Relaxed structures: Fm-3m Au(111) on Pbca ZnAs(010)

12 cells of Au(111) on 2 of ZnAs(010), with [10-1] along [100]; the film is strained by −0.3% and −2.6% in the plane and +2.0% along its normal. The learned potential PET-MAD placed the film on the substrate, for up to three pairs of terminations. DFT then relaxed up to 6 Å on each side of the interface, with the rest of the substrate held and the rest of the film rigid, and the same atoms of each slab alone.

The interface (As56Au60Zn56), relaxed in r2SCAN+rVV10:
172
Lattice="5.6609 0 0 0 15.0614 0 0 0 50.4" pbc="T T F"
As 2.031 0.744 7.6
As 4.864 3.019 7.6
As 2.031 8.275 7.6
As 4.864 10.549 7.6
Zn 3.239 4.708 8.288
Zn 0.407 6.588 8.282
Zn 3.239 12.239 8.288
Zn 0.407 14.118 8.282
As 0.787 4.324 8.943
As 3.617 6.973 8.943
As 0.787 11.855 8.943
As 3.617 14.503 8.943
Zn 5.599 1.324 9.235
Zn 2.772 2.435 9.235
Zn 5.599 8.854 9.235
Zn 2.772 9.966 9.235
Zn 5.476 4.753 11.167
Zn 2.648 6.544 11.169
Zn 5.476 12.284 11.167
Zn 2.648 14.075 11.169
As 0.792 0.77 11.476
As 3.623 2.996 11.477
As 0.792 8.3 11.476
As 3.623 10.527 11.477
As 2.053 4.53 12.519
As 4.884 6.766 12.519
As 2.053 12.061 12.519
As 4.884 14.297 12.519
Zn 3.051 1.005 12.822
Zn 0.22 2.761 12.822
Zn 3.051 8.535 12.822
Zn 0.22 10.291 12.822
Zn 3.051 4.77 14.757
Zn 0.22 6.526 14.757
Zn 3.051 12.301 14.757
Zn 0.22 14.057 14.757
As 2.053 0.765 15.059
As 4.884 3.001 15.059
As 2.053 8.295 15.059
As 4.884 10.531 15.059
As 0.777 4.53 16.127
As 3.608 6.766 16.127
As 0.777 12.061 16.127
As 3.608 14.297 16.127
Zn 5.441 1.005 16.429
Zn 2.61 2.761 16.429
Zn 5.441 8.535 16.429
Zn 2.61 10.291 16.429
Zn 5.441 4.77 18.364
Zn 2.61 6.526 18.364
Zn 5.441 12.301 18.364
Zn 2.61 14.057 18.364
As 0.777 0.765 18.666
As 3.608 3.001 18.666
As 0.777 8.295 18.666
As 3.608 10.531 18.666
As 2.053 4.53 19.734
As 4.884 6.766 19.734
As 2.053 12.061 19.734
As 4.884 14.297 19.734
Zn 3.051 1.005 20.036
Zn 0.22 2.761 20.036
Zn 3.051 8.535 20.036
Zn 0.22 10.291 20.036
Zn 3.051 4.77 21.971
Zn 0.22 6.526 21.971
Zn 3.051 12.301 21.971
Zn 0.22 14.057 21.971
As 2.053 0.765 22.274
As 4.884 3.001 22.274
As 2.053 8.295 22.274
As 4.884 10.531 22.274
As 0.777 4.53 23.341
As 3.608 6.766 23.341
As 0.777 12.061 23.341
As 3.608 14.297 23.341
Zn 5.441 1.005 23.644
Zn 2.61 2.761 23.644
Zn 5.441 8.535 23.644
Zn 2.61 10.291 23.644
Zn 5.441 4.77 25.579
Zn 2.61 6.526 25.579
Zn 5.441 12.301 25.579
Zn 2.61 14.057 25.579
As 0.777 0.765 25.881
As 3.608 3.001 25.881
As 0.777 8.295 25.881
As 3.608 10.531 25.881
As 4.888 6.769 26.939
As 2.056 12.056 26.938
As 2.052 4.526 26.957
As 4.881 14.302 26.956
Zn 3.042 1.002 27.244
Zn 0.214 2.764 27.241
Zn 3.044 8.532 27.233
Zn 0.212 10.294 27.235
Zn 2.979 4.668 29.245
Zn 0.234 6.578 29.164
Zn 3.058 12.243 29.165
Zn 0.15 14.154 29.241
As 2.029 0.76 29.474
As 4.86 3.004 29.468
As 2.12 8.298 29.493
As 4.946 10.526 29.496
As 0.733 4.555 30.548
As 3.685 6.733 30.475
As 0.85 12.093 30.476
As 3.564 14.262 30.544
Zn 5.369 1.089 30.95
Zn 5.59 8.495 30.85
Zn 2.751 10.328 30.856
Zn 2.54 2.676 30.962
Au 5.369 4.454 32.942
Au 2.518 14.357 32.932
Au 3.676 6.86 33.005
Au 0.878 7.008 33.005
Au 3.697 11.819 33.015
Au 0.831 11.953 33.007
Au 1.122 1.827 33.072
Au 3.959 1.918 33.064
Au 2.516 4.337 33.082
Au 2.233 9.421 33.149
Au 5.067 9.4 33.142
Au 5.325 14.483 33.067
Au 5.201 6.05 35.441
Au 1.05 13.603 35.432
Au 2.47 1.032 35.497
Au 5.291 1.05 35.525
Au 1.011 3.557 35.498
Au 3.862 3.564 35.496
Au 2.37 6.063 35.451
Au 0.939 8.569 35.545
Au 3.767 8.551 35.533
Au 2.389 11.105 35.522
Au 5.233 11.111 35.497
Au 3.863 13.598 35.457
Au 0.998 0.227 37.904
Au 3.828 0.227 37.904
Au 2.413 2.737 37.904
Au 5.244 2.737 37.904
Au 0.998 5.248 37.904
Au 3.828 5.248 37.904
Au 2.413 7.758 37.904
Au 5.244 7.758 37.904
Au 0.998 10.268 37.904
Au 3.828 10.268 37.904
Au 2.413 12.778 37.904
Au 5.244 12.778 37.904
Au 0.998 1.893 40.329
Au 3.829 1.893 40.329
Au 2.414 4.403 40.329
Au 5.244 4.403 40.329
Au 0.998 6.913 40.329
Au 3.829 6.913 40.329
Au 2.414 9.423 40.329
Au 5.244 9.423 40.329
Au 0.998 11.934 40.329
Au 3.829 11.934 40.329
Au 2.414 14.444 40.329
Au 5.244 14.444 40.329
Au 2.415 1.054 42.816
Au 5.245 1.054 42.816
Au 1 3.564 42.816
Au 3.83 3.564 42.816
Au 2.415 6.074 42.816
Au 5.245 6.074 42.816
Au 1 8.585 42.816
Au 3.83 8.585 42.816
Au 2.415 11.095 42.816
Au 5.245 11.095 42.816
Au 1 13.605 42.816
Au 3.83 13.605 42.816

The strained slab of Fm-3m Au(111) alone (Au60), relaxed in r2SCAN+rVV10:
60
Lattice="5.6609 0 0 0 15.0614 0 0 0 23.04" pbc="T T F"
Au 1.027 1.874 6.701
Au 3.858 1.874 6.701
Au 2.442 4.384 6.7
Au 5.273 4.384 6.701
Au 1.028 6.894 6.701
Au 3.858 6.894 6.701
Au 2.443 9.404 6.701
Au 5.274 9.404 6.7
Au 1.028 11.915 6.701
Au 3.858 11.915 6.701
Au 2.443 14.425 6.701
Au 5.273 14.425 6.701
Au 2.432 1.015 9.133
Au 5.262 1.016 9.133
Au 1.017 3.526 9.133
Au 3.848 3.526 9.132
Au 2.433 6.036 9.133
Au 5.264 6.036 9.132
Au 1.019 8.546 9.133
Au 3.849 8.546 9.132
Au 2.433 11.056 9.133
Au 5.263 11.056 9.132
Au 1.017 13.566 9.133
Au 3.847 13.567 9.132
Au 1.006 0.18 11.524
Au 3.837 0.18 11.524
Au 2.421 2.69 11.524
Au 5.252 2.69 11.524
Au 1.006 5.2 11.524
Au 3.837 5.2 11.524
Au 2.421 7.71 11.524
Au 5.252 7.71 11.524
Au 1.006 10.221 11.524
Au 3.837 10.221 11.524
Au 2.421 12.731 11.524
Au 5.252 12.731 11.524
Au 1.007 1.845 13.949
Au 3.837 1.845 13.949
Au 2.422 4.355 13.949
Au 5.252 4.355 13.949
Au 1.007 6.865 13.949
Au 3.837 6.865 13.949
Au 2.422 9.376 13.949
Au 5.252 9.376 13.949
Au 1.007 11.886 13.949
Au 3.837 11.886 13.949
Au 2.422 14.396 13.949
Au 5.252 14.396 13.949
Au 2.423 1.006 16.436
Au 5.254 1.006 16.436
Au 1.008 3.517 16.436
Au 3.838 3.517 16.436
Au 2.423 6.027 16.436
Au 5.254 6.027 16.436
Au 1.008 8.537 16.436
Au 3.838 8.537 16.436
Au 2.423 11.047 16.436
Au 5.254 11.047 16.436
Au 1.008 13.558 16.436
Au 3.838 13.558 16.436
